Relaxed point defects in Cu2MgIn2S5 (Cm)

Each is one defect in a periodic cell, named by the atoms that it adds and removes. Nearby atoms may have rearranged, and its site needn't be the most stable one. Unless it was free, the lattice is the bulk crystal's, which may come from another functional.

In in place of one S atom (Cu10In11Mg5S24, charge +3), relaxed in r2SCAN:
50
Lattice="-1.4834 7.9093 5.3072 8.7667 1.9773 5.3238 2.9669 3.9546 -10.6143" pbc="T T T"
Cu 2.926 4.392 -10.28
In 4.097 5.959 -7.366
In 7.86 5.951 -6.332
In 1.817 9.818 -5.757
S 5.587 5.907 -5.386
Cu 1.391 7.37 -4.944
S 9.537 5.873 -4.492
Cu 5.224 7.878 -4.288
Cu 5.201 3.96 -4.232
S 3.021 3.967 -3.558
S 3.049 7.955 -3.527
S 3.075 11.829 -3.512
Mg 9.106 7.876 -3.116
S 6.708 3.971 -2.471
S 6.718 7.885 -2.5
S 6.744 11.848 -2.476
In 2.601 2.01 -2.089
In 2.552 5.89 -2.066
In 2.545 9.889 -1.965
S 10.562 7.846 -1.2
In 6.356 5.932 -0.96
In 6.369 9.842 -1.013
S 4.07 1.966 -0.068
Cu 0.031 3.956 -0.075
S 4.057 5.953 -0.073
S 4.109 9.902 -0.044
Cu 10.227 5.948 0.071
S 8.04 5.967 0.823
S 8.031 9.916 0.84
Cu 3.707 3.96 1.031
Cu 3.722 7.93 1.071
S 1.51 3.922 1.689
S 1.514 7.974 1.682
Mg 7.643 3.983 2.154
Mg 7.628 7.9 2.224
Mg 7.612 11.86 2.282
S 5.243 3.958 2.798
S 5.229 7.917 2.85
In 1.437 5.958 3.027
S 9.064 3.967 4.102
S 9.051 7.926 4.158
S 9.043 11.903 4.194
In 4.956 5.917 4.31
In 4.875 9.916 4.319
S 2.627 5.902 5.209
Cu 8.776 9.909 5.253
S 6.625 5.874 6.128
S 6.597 9.92 6.104
Cu 2.284 7.879 6.321
Mg 6.001 7.905 7.186

In in place of one S atom (Cu10In11Mg5S24, charge -1), loosely relaxed in r2SCAN:
50
Lattice="-1.4834 7.9093 5.3072 8.7667 1.9773 5.3238 2.9669 3.9546 -10.6143" pbc="T T T"
S 4.411 4.06 -8.818
In 4.018 6.078 -7.381
In 7.964 6.09 -6.219
S 5.614 5.909 -5.408
Cu 1.553 3.909 -5.317
In 5.303 9.897 -4.604
S 9.582 5.966 -4.399
Cu 5.257 3.941 -4.236
Cu 5.089 7.377 -3.795
S 3.061 3.914 -3.551
S 2.895 7.804 -3.508
Mg 9.227 7.968 -3.084
S 6.783 3.923 -2.471
S 6.83 7.767 -2.362
S 6.822 12.027 -2.409
In 2.59 1.887 -2.16
In 2.608 9.889 -2.124
In 2.546 5.819 -2.028
S 0.369 1.975 -1.152
S 10.426 11.875 -1.177
S 10.554 7.9 -1.087
In 6.347 9.913 -1.115
In 6.446 5.809 -0.863
S 4.128 2.027 -0.143
S 4.114 5.919 -0.065
S 4.092 9.878 -0.109
Cu 0.097 3.944 0.034
Cu 0.029 7.906 -0.042
Cu 10.209 9.916 -0.031
S 7.995 9.881 0.755
S 8.153 5.883 0.886
Cu 3.774 3.938 1.128
Cu 3.736 7.918 1.077
S 1.533 7.865 1.707
S 1.585 4.011 1.777
Mg 7.701 7.913 2.164
Mg 7.695 11.837 2.158
Mg 7.705 3.92 2.254
S 5.332 4.004 2.837
S 5.33 7.909 2.769
In 1.163 5.963 3.456
S 9.096 11.851 4.11
S 9.047 7.886 4.159
In 4.964 9.81 4.288
In 4.73 5.994 4.472
S 6.713 5.908 6.141
S 6.609 9.903 6.109
Cu 2.128 8.497 6.795
Mg 6.259 7.883 7.42
Cu 7.285 9.88 10.585

In in place of one S atom (Cu10In11Mg5S24, charge -3), loosely relaxed in r2SCAN:
50
Lattice="-1.4834 7.9093 5.3072 8.7667 1.9773 5.3238 2.9669 3.9546 -10.6143" pbc="T T T"
S 4.231 3.98 -8.839
In 4.024 5.922 -7.282
In 7.799 5.701 -6.381
S 1.806 9.882 -6.45
Cu 11.556 5.914 -5.323
S 5.487 6.007 -5.277
Cu 1.466 7.969 -5.209
S 9.43 5.937 -4.382
Cu 5.266 3.958 -4.219
Cu 5.234 7.984 -4.131
S 3.022 4.013 -3.593
S 3.017 7.969 -3.466
Mg 9.099 7.9 -3.06
S 6.747 3.867 -2.38
S 6.737 7.851 -2.382
In 2.497 1.981 -2.257
In 2.617 5.952 -2.082
In 2.693 9.949 -1.97
S 0.357 5.881 -1.135
S 10.484 7.981 -1.09
S 0.376 9.933 -1.124
In 6.415 5.894 -0.97
In 6.631 10.176 -1.045
S 3.92 2.059 -0.226
Cu 0.091 3.868 -0.066
S 4.105 5.919 -0.062
Cu 0.14 7.916 -0.054
Cu 10.214 5.977 0.018
S 4.188 9.877 -0.007
S 8.037 5.883 0.905
S 8.092 9.836 1.034
Cu 3.742 3.956 1.123
Cu 3.799 7.911 1.096
S 1.525 3.84 1.727
S 1.589 7.859 1.753
Mg 7.528 3.889 2.246
Mg 7.654 7.857 2.281
Mg 7.694 11.867 2.269
S 5.185 4.065 2.921
S 5.259 7.906 2.927
In 1.105 5.825 3.197
S 9.046 3.879 4.098
In 4.853 5.962 4.484
In 4.853 9.809 4.522
S 2.483 5.972 5.237
S 6.725 5.817 6.101
Cu 1.779 8.037 6.116
S 6.767 9.984 6.088
Mg 6.46 7.896 7.389
In 3.815 7.952 7.489

In in place of one S atom (Cu10In11Mg5S24, charge +2, atomic moments summing to 0.7 μB), loosely relaxed in r2SCAN:
50
Lattice="-1.4834 7.9093 5.3072 8.7667 1.9773 5.3238 2.9669 3.9546 -10.6143" pbc="T T T"
In 4.004 5.979 -7.412
In 7.913 5.985 -6.286
S 5.581 5.895 -5.442
Cu 1.506 3.951 -5.301
In 5.316 9.891 -5.103
S 9.531 5.928 -4.462
Cu 5.212 3.951 -4.228
Cu 5.112 7.482 -3.915
S 3.025 3.959 -3.563
S 2.962 7.93 -3.562
S 2.933 11.853 -3.566
Mg 9.197 7.919 -3.113
S 6.749 3.956 -2.486
S 6.773 7.923 -2.455
S 6.716 11.852 -2.472
In 2.561 1.977 -2.135
In 2.581 5.896 -2.078
In 2.542 9.888 -2.031
S 0.328 5.942 -1.15
S 10.379 11.871 -1.151
S 10.546 7.897 -1.127
In 6.414 5.893 -0.942
In 6.369 9.885 -0.912
S 4.105 2.014 -0.129
S 4.103 5.947 -0.091
S 4.071 9.877 -0.057
Cu 0.146 3.946 -0.034
Cu 0.02 7.917 -0.021
Cu 10.229 9.884 -0.043
S 8.094 5.942 0.832
S 8.063 9.878 0.843
Cu 3.783 3.968 1.066
Cu 3.746 7.9 1.087
S 1.591 3.974 1.749
S 1.54 7.914 1.714
Mg 7.691 3.961 2.186
Mg 7.682 7.898 2.214
Mg 7.669 11.856 2.204
S 5.288 3.974 2.825
S 5.278 7.883 2.835
In 0.828 5.959 3.053
S 9.086 3.942 4.159
S 9.049 11.873 4.18
In 4.948 9.873 4.297
In 5.034 5.927 4.434
Cu 8.717 1.983 5.278
S 6.585 9.889 6.124
S 6.77 5.922 6.179
Cu 2.108 8.341 6.673
Mg 6.144 7.899 7.433

In in place of one S atom (Cu10In11Mg5S24, charge -2, atomic moments summing to 0.5 μB), loosely relaxed in r2SCAN:
50
Lattice="-1.4834 7.9093 5.3072 8.7667 1.9773 5.3238 2.9669 3.9546 -10.6143" pbc="T T T"
In 4.037 5.93 -7.274
In 7.826 5.758 -6.361
Cu 11.621 5.897 -5.301
S 5.506 5.985 -5.281
S 9.477 5.927 -4.403
Cu 5.248 3.951 -4.21
Cu 5.212 7.943 -4.114
S 3.016 4.006 -3.569
S 2.994 7.966 -3.482
S 2.841 11.881 -3.509
Mg 9.111 7.876 -3.057
S 6.744 3.89 -2.397
S 6.744 7.819 -2.392
In 2.51 1.995 -2.221
In 2.602 5.959 -2.072
In 2.636 9.921 -1.969
S 0.337 5.896 -1.133
S 10.503 7.965 -1.094
S 0.335 9.934 -1.128
In 6.478 10.104 -1.059
S 10.554 11.851 -1.148
In 6.409 5.892 -0.946
S 3.967 2.058 -0.185
S 4.095 5.915 -0.056
Cu 0.107 3.885 -0.043
Cu 10.226 5.975 0.032
Cu 0.123 7.923 -0.047
S 4.116 9.855 0.012
Cu 10.211 9.93 0.097
S 8.047 5.906 0.905
S 8.048 9.847 0.952
Cu 3.741 3.967 1.141
Cu 3.784 7.885 1.119
S 1.53 3.892 1.776
S 1.569 7.866 1.766
Mg 7.688 11.852 2.239
Mg 7.551 3.938 2.273
Mg 7.657 7.891 2.259
S 5.197 4.09 2.928
S 5.253 7.916 2.936
In 1.082 5.873 3.207
S 9.066 3.887 4.134
In 4.873 5.977 4.485
In 4.874 9.849 4.475
S 2.501 5.911 5.227
Cu 1.804 7.973 5.996
S 6.726 5.8 6.103
S 6.729 10.019 6.09
Mg 6.532 7.903 7.309
In 3.851 7.954 7.507

In in place of one Cu atom (Cu9In11Mg5S25, charge +2), relaxed in r2SCAN:
50
Lattice="-1.4834 7.9093 5.3072 8.7667 1.9773 5.3238 2.9669 3.9546 -10.6143" pbc="T T T"
In 4.022 6.027 -7.296
In 7.793 5.934 -6.37
S 5.569 5.924 -5.345
Cu 1.467 7.842 -5.238
S 9.416 5.919 -4.424
Cu 5.196 3.954 -4.212
Cu 5.198 7.904 -4.219
S 3.005 3.983 -3.555
S 3.015 7.897 -3.529
S 3.122 11.86 -3.384
Mg 9.09 7.957 -3.035
S 6.705 7.906 -2.451
S 6.749 11.837 -2.462
S 6.707 3.954 -2.442
In 2.7 2.002 -2.133
In 2.549 5.925 -2.059
In 2.539 9.773 -1.989
S 10.588 11.717 -1.212
S 10.519 7.895 -1.117
In 6.35 5.934 -0.947
In 6.363 9.868 -0.94
S 4.085 1.971 -0.064
S 4.059 5.937 -0.06
Cu 10.24 5.936 0.043
S 4.076 9.894 -0.04
Cu -0.003 4.038 0.052
S 8.054 5.958 0.824
S 8.05 9.893 0.845
Cu 3.735 3.958 1.058
Cu 3.724 7.911 1.082
S 1.519 7.922 1.732
S 1.545 3.941 1.756
Mg 7.635 3.978 2.122
Mg 7.659 7.911 2.212
Mg 7.614 11.788 2.281
S 5.259 3.968 2.828
S 5.249 7.912 2.845
In 1.213 5.941 3.17
S 9.103 4.093 4.09
S 9.046 7.926 4.174
S 9.038 11.884 4.197
In 4.904 5.944 4.334
In 4.905 9.878 4.351
S 2.603 5.907 5.235
In -1.435 7.909 5.31
Cu 8.76 9.899 5.311
S 6.58 5.893 6.137
S 6.583 9.881 6.153
Cu 2.307 7.891 6.354
Mg 6.154 7.884 7.435

In in place of one Cu atom (Cu9In11Mg5S25, charge +1, atomic moments summing to 0.7 μB), relaxed in r2SCAN:
50
Lattice="-1.4834 7.9093 5.3072 8.7667 1.9773 5.3238 2.9669 3.9546 -10.6143" pbc="T T T"
In 4.014 6.002 -7.304
S 1.845 9.611 -6.596
In 7.782 5.93 -6.332
S 5.546 5.958 -5.338
Cu 1.464 7.806 -5.223
S 9.311 5.926 -4.381
Cu 5.219 3.973 -4.227
Cu 5.193 7.933 -4.218
S 3.033 3.994 -3.567
S 3.011 7.909 -3.514
S 3.181 11.854 -3.305
Mg 9.082 7.957 -3.034
S 6.781 11.858 -2.453
S 6.699 3.936 -2.434
S 6.694 7.948 -2.445
In 2.662 2.016 -2.145
In 2.545 5.923 -2.067
In 2.557 9.808 -1.978
S 10.511 7.861 -1.116
In 6.351 5.947 -0.976
In 6.362 9.904 -0.927
S 4.076 1.952 -0.078
S 4.061 5.924 -0.067
S 4.084 9.884 -0.003
Cu 0.005 4.073 0.064
Cu 10.234 5.921 0.057
S 8.038 5.96 0.808
S 8.05 9.894 0.865
Cu 3.748 3.937 1.042
Cu 3.728 7.891 1.09
S 1.565 3.918 1.743
S 1.523 7.918 1.744
Mg 7.639 3.983 2.112
Mg 7.666 7.903 2.214
Mg 7.605 11.806 2.283
S 5.26 3.938 2.82
S 5.258 7.894 2.848
In 1.184 5.913 3.157
S 9.11 4.226 4.013
S 9.047 7.965 4.178
S 9.043 11.885 4.195
In 4.904 5.912 4.326
In 4.894 9.863 4.351
S 2.601 5.921 5.223
In -1.426 7.914 5.277
Cu 8.759 9.919 5.327
S 6.578 5.884 6.122
S 6.575 9.875 6.152
Cu 2.318 7.887 6.369
Mg 6.181 7.867 7.437

In in place of one Mg atom (Cu10In11Mg4S25, charge +1), loosely relaxed in r2SCAN:
50
Lattice="-1.4834 7.9093 5.3072 8.7667 1.9773 5.3238 2.9669 3.9546 -10.6143" pbc="T T T"
Cu 2.987 3.972 -10.572
In 4.04 5.932 -7.385
S 1.806 9.885 -6.41
In 7.837 5.962 -6.237
S 5.544 5.927 -5.368
Cu 1.487 3.967 -5.296
Cu 1.489 7.896 -5.27
S 9.547 5.93 -4.473
Cu 5.192 3.956 -4.219
Cu 5.199 7.901 -4.222
S 3.003 3.963 -3.537
S 3.013 7.919 -3.531
S 3.019 11.859 -3.527
Mg 9.146 7.877 -3.065
S 6.741 3.962 -2.468
S 6.737 7.908 -2.463
S 6.698 11.862 -2.458
In 2.559 1.996 -2.081
In 2.559 5.936 -2.082
In 2.549 9.884 -2.069
S 10.545 7.918 -1.125
In 6.363 5.929 -0.955
In 6.355 9.849 -0.931
S 4.075 1.976 -0.063
S 4.067 5.934 -0.067
S 4.062 9.891 -0.058
Cu 0.024 3.951 -0.003
Cu 0.037 7.917 -0.007
S 8.057 5.93 0.833
S 8.058 9.893 0.837
Cu 3.72 3.958 1.071
Cu 3.718 7.913 1.074
S 1.528 3.951 1.767
S 1.527 7.924 1.771
Mg 7.669 3.982 2.226
Mg 7.69 7.908 2.207
Mg 7.67 11.864 2.218
S 5.257 3.945 2.839
S 5.267 7.912 2.834
In 1.132 5.938 3.2
S 9.058 3.944 4.18
S 9.059 7.907 4.181
S 9.051 11.875 4.184
In 4.868 5.938 4.305
In 4.86 9.894 4.303
S 2.595 5.92 5.244
S 6.592 5.913 6.128
S 6.594 9.9 6.119
Cu 2.227 7.904 6.361
In 6.188 7.912 7.546

In in place of one Mg atom (Cu10In11Mg4S25, charge -1), relaxed in r2SCAN:
50
Lattice="-1.4834 7.9093 5.3072 8.7667 1.9773 5.3238 2.9669 3.9546 -10.6143" pbc="T T T"
Cu 2.975 4.083 -10.513
S 4.509 4.11 -8.765
In 4.031 6.034 -7.307
In 7.834 5.911 -6.271
S 2.155 9.888 -5.761
S 5.552 5.988 -5.322
Cu 1.489 7.802 -5.171
S 9.524 5.903 -4.471
Cu 5.156 3.954 -4.297
Cu 5.24 7.971 -4.19
S 2.984 3.933 -3.559
S 3.071 7.831 -3.435
Mg 9.143 7.895 -3.131
S 6.701 4.021 -2.548
S 6.759 7.937 -2.418
S 6.648 11.865 -2.449
In 2.512 1.932 -2.153
In 2.573 9.93 -2.18
In 2.561 5.87 -2.03
S 10.496 7.922 -1.135
In 6.368 5.935 -0.969
In 6.342 9.927 -0.941
S 4.027 1.951 -0.143
S 4.024 9.869 -0.096
S 4.084 5.884 -0.041
Cu 10.241 5.931 -0.005
S 8.048 5.955 0.831
S 8.032 9.896 0.859
Cu 3.655 3.898 1.049
Cu 3.686 7.885 1.056
S 1.491 7.859 1.729
S 1.482 4.001 1.769
Mg 7.627 3.932 2.128
Mg 7.656 7.917 2.208
Mg 7.653 11.867 2.226
S 5.227 3.876 2.773
S 5.239 7.9 2.794
In 1.053 5.946 3.294
S 9.019 3.937 4.1
S 9.094 11.879 4.137
S 9.042 7.888 4.162
In 4.824 9.925 4.227
In 4.926 5.88 4.268
S 2.677 5.945 5.233
Cu 8.765 5.908 5.298
Cu 8.747 9.895 5.277
S 6.536 10.025 5.919
S 6.587 5.776 6.002
Cu 2.241 7.913 6.362
In 6.545 7.933 7.744
